Relaxed structures: Immm CsS(011) on P-3m1 ZrS2(0001)

3 cells of CsS(011) on 8 of ZrS2(0001), with [11-1] along [1-100]; the film is strained by +4.6% and +1.0% in the plane and −1.7% along its normal. The learned potential PET-MAD placed the film on the substrate, for up to three pairs of terminations. DFT then relaxed up to 6 Å on each side of the interface, with the rest of the substrate held and the rest of the film rigid, and the same atoms of each slab alone.

The interface (24 Cs, 88 S and 32 Zr atoms), relaxed in r2SCAN+rVV10:
144
Lattice="0 6.3703 0 -14.7115 0 0 0 0 56" pbc="T T F"
S -12.874 1.054 6.67
S -9.196 1.054 6.67
S -5.518 1.054 6.67
S -1.84 1.054 6.67
S -11.035 4.239 6.67
S -7.357 4.239 6.67
S -3.679 4.239 6.67
S -0.001 4.239 6.67
Zr -12.876 3.173 8.108
Zr -9.198 3.173 8.108
Zr -5.521 3.173 8.108
Zr -1.843 3.173 8.108
Zr -11.037 6.358 8.108
Zr -7.359 6.358 8.108
Zr -3.681 6.358 8.108
Zr -0.004 6.358 8.108
S -11.034 2.119 9.542
S -7.356 2.119 9.542
S -3.678 2.119 9.542
S 0 2.119 9.542
S -12.873 5.305 9.542
S -9.195 5.305 9.542
S -5.517 5.305 9.542
S -1.839 5.305 9.542
S -12.873 1.062 12.464
S -9.195 1.062 12.464
S -5.517 1.062 12.464
S -1.839 1.062 12.464
S -11.034 4.247 12.464
S -7.356 4.247 12.464
S -3.678 4.247 12.464
S 0 4.247 12.464
Zr -11.034 0 13.905
Zr -7.356 0 13.905
Zr -3.678 0 13.905
Zr 0 0 13.905
Zr -12.873 3.185 13.905
Zr -9.195 3.185 13.905
Zr -5.517 3.185 13.905
Zr -1.839 3.185 13.905
S -11.034 2.123 15.345
S -7.356 2.123 15.345
S -3.678 2.123 15.345
S 0 2.123 15.345
S -12.873 5.309 15.345
S -9.195 5.309 15.345
S -5.517 5.309 15.345
S -1.839 5.309 15.345
S -12.873 1.062 18.32
S -9.195 1.062 18.32
S -5.517 1.062 18.32
S -1.839 1.062 18.32
S -11.034 4.247 18.32
S -7.356 4.247 18.32
S -3.678 4.247 18.32
S 0 4.247 18.32
Zr -11.034 0 19.761
Zr -7.356 0 19.761
Zr -3.678 0 19.761
Zr 0 0 19.761
Zr -12.873 3.185 19.761
Zr -9.195 3.185 19.761
Zr -5.517 3.185 19.761
Zr -1.839 3.185 19.761
S -11.034 2.123 21.202
S -7.356 2.123 21.202
S -3.678 2.123 21.202
S 0 2.123 21.202
S -12.873 5.309 21.202
S -9.195 5.309 21.202
S -5.517 5.309 21.202
S -1.839 5.309 21.202
S -9.21 1.066 24.142
S -5.534 1.059 24.129
S -1.836 1.051 24.143
S -3.687 4.235 24.128
S -7.381 4.253 24.137
S -12.901 1.06 24.158
S -11.053 4.241 24.151
S -0.004 4.246 24.157
Zr -11.05 0.003 25.562
Zr -7.367 0.01 25.573
Zr -12.884 3.181 25.595
Zr -9.201 3.189 25.585
Zr -5.542 3.186 25.558
Zr -1.85 3.183 25.562
Zr -3.688 6.363 25.552
Zr -0.019 6.364 25.612
S -11.034 2.126 27.039
S -3.706 2.111 27.015
S -9.215 5.322 27.045
S -5.519 5.31 27.018
S -7.364 2.129 27.051
S -0.023 2.125 27.07
S -12.878 5.303 27.057
S -1.87 5.298 27.051
Cs -12.211 0.816 30.026
Cs -2.25 3.009 30.019
Cs -7.266 4.947 30.013
S -8.82 1.685 30.587
S -3.911 6.036 30.614
S -13.664 3.954 30.651
S -4.408 4.835 32.247
S -9.327 0.531 32.252
S -14.218 2.749 32.266
Cs -5.968 1.606 32.577
Cs -10.826 3.697 32.596
Cs -1.049 5.905 32.606
Cs -9.231 0.776 35.673
Cs -14.135 2.899 35.673
Cs -4.327 5.023 35.673
S -5.826 1.804 36.137
S -10.73 3.928 36.137
S -0.922 6.051 36.137
S -6.416 0.577 37.747
S -11.319 2.7 37.747
S -1.512 4.823 37.747
Cs -3.01 1.603 38.208
Cs -7.914 3.726 38.208
Cs -12.818 5.849 38.208
Cs -6.314 0.723 41.233
Cs -11.217 2.846 41.233
Cs -1.41 4.97 41.233
S -2.908 1.751 41.698
S -7.812 3.874 41.698
S -12.716 5.998 41.698
S -3.498 0.523 43.308
S -8.402 2.647 43.308
S -13.306 4.77 43.308
Cs -0.092 1.549 43.769
Cs -4.996 3.673 43.769
Cs -9.9 5.796 43.769
Cs -3.374 0.71 46.808
Cs -8.278 2.834 46.808
Cs -13.181 4.957 46.808
S -0.006 1.743 47.226
S -4.91 3.866 47.226
S -9.814 5.99 47.226
S -0.528 0.525 48.885
S -5.432 2.649 48.885
S -10.336 4.772 48.885
Cs -11.885 1.5 49.298
Cs -2.077 3.623 49.298
Cs -6.981 5.747 49.298

The strained slab of Immm CsS(011) alone (24 Cs and 24 S atoms), relaxed in r2SCAN+rVV10:
48
Lattice="0 6.3703 0 -14.7115 0 0 0 0 33.6" pbc="T T F"
Cs -12.194 0.837 7.218
Cs -2.394 2.951 7.239
Cs -7.289 5.08 7.226
S -13.752 3.918 7.646
S -8.84 1.809 7.657
S -3.937 6.048 7.658
S -9.389 0.573 9.292
S -14.286 2.7 9.298
S -4.486 4.821 9.299
Cs -6.004 1.604 9.728
Cs -10.907 3.727 9.722
Cs -1.093 5.861 9.717
Cs -9.233 0.795 12.757
Cs -14.137 2.918 12.757
Cs -4.329 5.042 12.757
S -5.828 1.823 13.222
S -10.732 3.947 13.222
S -0.924 6.07 13.222
S -6.417 0.595 14.832
S -11.321 2.719 14.832
S -1.513 4.842 14.832
Cs -3.011 1.621 15.293
Cs -7.915 3.745 15.293
Cs -12.819 5.868 15.293
Cs -6.315 0.741 18.318
Cs -11.219 2.865 18.318
Cs -1.411 4.988 18.318
S -2.91 1.77 18.782
S -7.814 3.893 18.782
S -12.718 6.017 18.782
S -3.499 0.542 20.392
S -8.403 2.666 20.392
S -13.307 4.789 20.392
Cs -0.094 1.568 20.853
Cs -4.997 3.691 20.853
Cs -9.901 5.815 20.853
Cs -3.375 0.729 23.892
Cs -8.279 2.853 23.892
Cs -13.183 4.976 23.892
S -0.008 1.762 24.311
S -4.912 3.885 24.311
S -9.815 6.009 24.311
S -0.53 0.544 25.97
S -5.434 2.668 25.97
S -10.338 4.791 25.97
Cs -11.887 1.519 26.382
Cs -2.079 3.642 26.382
Cs -6.983 5.766 26.382
